Relaxed structures from a DFT study of HfCl4 adsorbed on bare Cu(110)

They can include metastable forms and reference structures, such as a clean host or a free molecule. Learned potentials proposed many of the starting structures, and made any amorphous part.

A slab (4 Cl, 72 Cu and 1 Hf atoms), relaxed in r2SCAN+rVV10 with the first 24 atoms held:
77
Lattice="10.07 0 0 0 10.6809 0 0 0 27" pbc="T T F"
Cu 1.259 1.78 5
Cu 3.776 1.78 5
Cu 6.294 1.78 5
Cu 8.811 1.78 5
Cu 1.259 5.34 5
Cu 3.776 5.34 5
Cu 6.294 5.34 5
Cu 8.811 5.34 5
Cu 1.259 8.901 5
Cu 3.776 8.901 5
Cu 6.294 8.901 5
Cu 8.811 8.901 5
Cu 0 0 6.259
Cu 2.518 0 6.259
Cu 5.035 0 6.259
Cu 7.553 0 6.259
Cu 0 3.56 6.259
Cu 2.518 3.56 6.259
Cu 5.035 3.56 6.259
Cu 7.553 3.56 6.259
Cu 0 7.121 6.259
Cu 2.518 7.121 6.259
Cu 5.035 7.121 6.259
Cu 7.553 7.121 6.259
Cu 1.258 1.774 7.494
Cu 3.776 1.766 7.502
Cu 6.295 1.774 7.494
Cu 8.812 1.769 7.489
Cu 1.258 5.346 7.494
Cu 6.295 5.346 7.494
Cu 3.776 5.354 7.502
Cu 8.812 5.351 7.488
Cu 1.25 8.901 7.505
Cu 3.776 8.901 7.508
Cu 6.303 8.901 7.505
Cu 8.812 8.901 7.533
Cu 0.004 3.56 8.732
Cu 2.532 3.56 8.732
Cu 5.021 3.56 8.732
Cu 7.549 3.56 8.732
Cu 2.511 7.124 8.768
Cu 5.042 7.124 8.768
Cu 7.555 7.125 8.789
Cu 10.068 7.125 8.79
Cu 2.511 10.677 8.768
Cu 5.042 10.677 8.768
Cu 7.555 10.677 8.79
Cu 10.068 10.676 8.79
Cu 1.276 1.808 10.017
Cu 6.276 1.808 10.017
Cu 8.811 1.802 10.01
Cu 1.276 5.313 10.017
Cu 6.276 5.313 10.016
Cu 8.811 5.319 10.009
Cu 3.776 1.79 10.053
Cu 3.776 5.33 10.053
Cu 1.259 8.901 10.052
Cu 3.776 8.901 10.068
Cu 6.293 8.901 10.052
Cu 8.811 8.901 10.179
Cu 2.533 0.022 11.197
Cu 5.019 0.022 11.197
Cu 0.035 0.077 11.227
Cu 7.517 0.077 11.227
Cu 0.003 3.561 11.174
Cu 2.52 3.561 11.191
Cu 5.033 3.56 11.191
Cu 7.55 3.56 11.174
Cu 0.035 7.043 11.227
Cu 7.517 7.043 11.227
Cu 2.533 7.099 11.197
Cu 5.019 7.099 11.197
Hf 8.81 8.901 12.902
Cl 0.442 7.217 13.51
Cl 7.108 7.216 13.509
Cl 0.442 10.584 13.51
Cl 7.108 10.586 13.51

The free adsorbate (4 Cl and 1 Hf atoms), relaxed in r2SCAN+rVV10:
5
pbc="F F F"
Hf 0 0 -0.006
Cl 1.664 -1.663 0.002
Cl -1.665 -1.665 0.001
Cl 1.665 1.663 0.002
Cl -1.664 1.665 0.002

A slab (4 Cl, 72 Cu and 1 Hf atoms), relaxed in rev-vdW-DF2 with the first 24 atoms held:
77
Lattice="10.204 0 0 0 10.8229 0 0 0 27.3591" pbc="T T F"
Cu 1.276 1.804 5.066
Cu 3.826 1.804 5.066
Cu 6.378 1.804 5.066
Cu 8.928 1.804 5.066
Cu 1.276 5.411 5.066
Cu 3.826 5.411 5.066
Cu 6.378 5.411 5.066
Cu 8.928 5.411 5.066
Cu 1.276 9.019 5.066
Cu 3.826 9.019 5.066
Cu 6.378 9.019 5.066
Cu 8.928 9.019 5.066
Cu 0 0 6.342
Cu 2.551 0 6.342
Cu 5.102 0 6.342
Cu 7.653 0 6.342
Cu 0 3.607 6.342
Cu 2.551 3.607 6.342
Cu 5.102 3.607 6.342
Cu 7.653 3.607 6.342
Cu 0 7.216 6.342
Cu 2.551 7.216 6.342
Cu 5.102 7.216 6.342
Cu 7.653 7.216 6.342
Cu 1.274 1.799 7.596
Cu 3.827 1.793 7.602
Cu 6.379 1.799 7.596
Cu 8.929 1.793 7.593
Cu 1.274 5.417 7.596
Cu 3.827 5.422 7.602
Cu 6.379 5.417 7.596
Cu 8.929 5.422 7.592
Cu 1.266 9.019 7.606
Cu 3.827 9.019 7.607
Cu 6.387 9.019 7.606
Cu 8.929 9.019 7.635
Cu 0.003 3.608 8.85
Cu 2.563 3.608 8.848
Cu 5.09 3.608 8.848
Cu 7.651 3.608 8.85
Cu 2.545 7.217 8.876
Cu 5.108 7.217 8.876
Cu 7.655 7.22 8.906
Cu 10.202 7.22 8.906
Cu 2.545 10.821 8.876
Cu 5.108 10.821 8.876
Cu 7.655 10.819 8.906
Cu 10.202 10.818 8.906
Cu 8.928 1.821 10.15
Cu 8.929 5.395 10.149
Cu 1.291 1.829 10.153
Cu 3.826 1.818 10.182
Cu 6.362 1.829 10.153
Cu 1.291 5.386 10.153
Cu 3.826 5.397 10.182
Cu 6.362 5.386 10.153
Cu 1.278 9.019 10.184
Cu 3.826 9.019 10.191
Cu 6.375 9.019 10.184
Cu 8.928 9.019 10.316
Cu 2.571 0.021 11.334
Cu 5.082 0.021 11.334
Cu 0.002 3.608 11.327
Cu 2.552 3.608 11.344
Cu 5.101 3.608 11.344
Cu 7.651 3.608 11.327
Cu 2.571 7.194 11.334
Cu 5.082 7.194 11.334
Cu 0.038 0.067 11.376
Cu 7.614 0.068 11.375
Cu 0.038 7.148 11.376
Cu 7.614 7.147 11.375
Hf 8.927 9.019 13.069
Cl 0.419 7.333 13.695
Cl 7.231 7.332 13.694
Cl 0.419 10.704 13.694
Cl 7.232 10.706 13.694

A slab (4 Cl, 72 Cu and 1 Hf atoms), relaxed in vdW-DF2 with the first 24 atoms held:
77
Lattice="10.6168 0 0 0 11.2608 0 0 0 28.4661" pbc="T T F"
Cu 1.327 1.877 5.271
Cu 3.981 1.877 5.271
Cu 6.636 1.877 5.271
Cu 9.289 1.877 5.271
Cu 1.327 5.63 5.271
Cu 3.981 5.63 5.271
Cu 6.636 5.63 5.271
Cu 9.289 5.63 5.271
Cu 1.327 9.384 5.271
Cu 3.981 9.384 5.271
Cu 6.636 9.384 5.271
Cu 9.289 9.384 5.271
Cu 0 0 6.599
Cu 2.655 0 6.599
Cu 5.308 0 6.599
Cu 7.963 0 6.599
Cu 0 3.753 6.599
Cu 2.655 3.753 6.599
Cu 5.308 3.753 6.599
Cu 7.963 3.753 6.599
Cu 0 7.508 6.599
Cu 2.655 7.508 6.599
Cu 5.308 7.508 6.599
Cu 7.963 7.508 6.599
Cu 1.323 1.873 7.908
Cu 3.982 1.873 7.911
Cu 6.64 1.873 7.908
Cu 9.29 1.862 7.912
Cu 1.323 5.635 7.908
Cu 3.982 5.634 7.911
Cu 6.64 5.635 7.908
Cu 9.29 5.645 7.912
Cu 1.312 9.384 7.913
Cu 3.982 9.384 7.915
Cu 6.651 9.384 7.913
Cu 9.29 9.384 7.967
Cu 2.647 0.003 9.211
Cu 5.316 0.003 9.211
Cu 0 3.754 9.205
Cu 2.661 3.754 9.2
Cu 5.302 3.754 9.2
Cu 7.963 3.754 9.205
Cu 2.647 7.504 9.211
Cu 5.316 7.504 9.211
Cu 7.967 7.515 9.27
Cu 10.613 7.515 9.271
Cu 7.967 11.254 9.271
Cu 10.613 11.254 9.271
Cu 1.338 1.898 10.586
Cu 3.981 1.905 10.603
Cu 6.625 1.898 10.586
Cu 9.29 1.88 10.592
Cu 1.338 5.61 10.586
Cu 3.981 5.602 10.603
Cu 6.625 5.609 10.586
Cu 9.29 5.627 10.592
Cu 1.339 9.384 10.593
Cu 3.981 9.384 10.595
Cu 6.624 9.384 10.593
Cu 9.29 9.384 10.821
Cu 2.691 0.022 11.748
Cu 5.272 0.022 11.748
Cu 2.691 7.486 11.748
Cu 5.272 7.486 11.748
Cu 0.057 0.053 11.829
Cu 7.905 0.053 11.829
Cu 2.65 3.754 11.785
Cu 5.312 3.754 11.785
Cu 7.964 3.754 11.77
Cu 10.615 3.754 11.771
Cu 0.057 7.454 11.829
Cu 7.905 7.454 11.828
Hf 9.288 9.384 13.674
Cl 0.384 7.672 14.299
Cl 7.576 7.671 14.298
Cl 0.384 11.095 14.299
Cl 7.576 11.097 14.299
